Computed properties of CoWF6 (R-3)

This crystal was built from CoCrF6 (R-3; itself a constructed crystal) by replacing Cr by W. The last r2SCAN run on this cell left a force of 0.35 eV/Å and a stress of 1.9 GPa, so it isn't at rest in the electronic state that this run found.

How was it computed?
We optimised the atoms and lattice with plane-wave r2SCAN in VASP, keeping the symmetry. We then ran the hybrid HSE06 (VASP) on the result. For comparison we relaxed it with PBEsol (VASP) and the machine-learned potential CHGNet 0.3.0.

Computing times, on virtual CPUs of a shared Intel Xeon server
Method | k-points | One run
r2SCAN (VASP) | 9×9×9 | not given
r2SCAN (GPAW) | 9×9×9 | 16 min on 8 CPUs
PBEsol (VASP) | 9×9×9 | not given
MGGAC (VASP) | 9×9×9 | not given
HSE06 (VASP) | 5×5×5 | not given
CHGNet 0.3.0 | n/a | under 1 s on 1 CPU
One run is the wall time to compute the 8-atom cell from scratch, at fixed geometry with those k-points, plus any analysis of its bands, orbitals and charges, which differs between methods.

Spin-orbit coupling is left out of the properties listed below, though the crystal holds W. The density of states is a broadened average over interpolated bands, and can be 20% or more from the value at the Fermi level itself. The spins were started antiparallel, and another order may lie lower.

Where are the atoms?
Trigonal, R-3 (No. 148, hexagonal axes), with a = 5.085 Å, c = 14.197 Å
F 18f (0.0430, 0.3419, 0.0841)
W 3b (0, 0, 1/2)
Co 3a (0, 0, 0)

What does the calculation predict?
Property | Method and value
Band gap (eV) | r2SCAN gives 0.11, HSE06 gives 1.85, PBEsol gives 0.00
Formation energy (eV/atom) | r2SCAN gives −2.454, PBEsol gives −2.093
Spin moment per atom (μB) | r2SCAN gives 0.12, HSE06 gives 0.12, PBEsol gives 0.12
Volume per atom (Å³) | r2SCAN gives 13.25, PBEsol gives 13.42, CHGNet 0.3.0 gives 14.49
Bulk modulus (GPa) | CHGNet 0.3.0 gives 31
Density of states at E_F (states/eV per atom) | PBEsol gives 0.73

The r2SCAN gap is so narrow that the bands may be crossed or inverted.

What is known of its stability?
At 0 K, CHGNet 0.3.0 finds no imaginary vibration in a supercell of 64 atoms.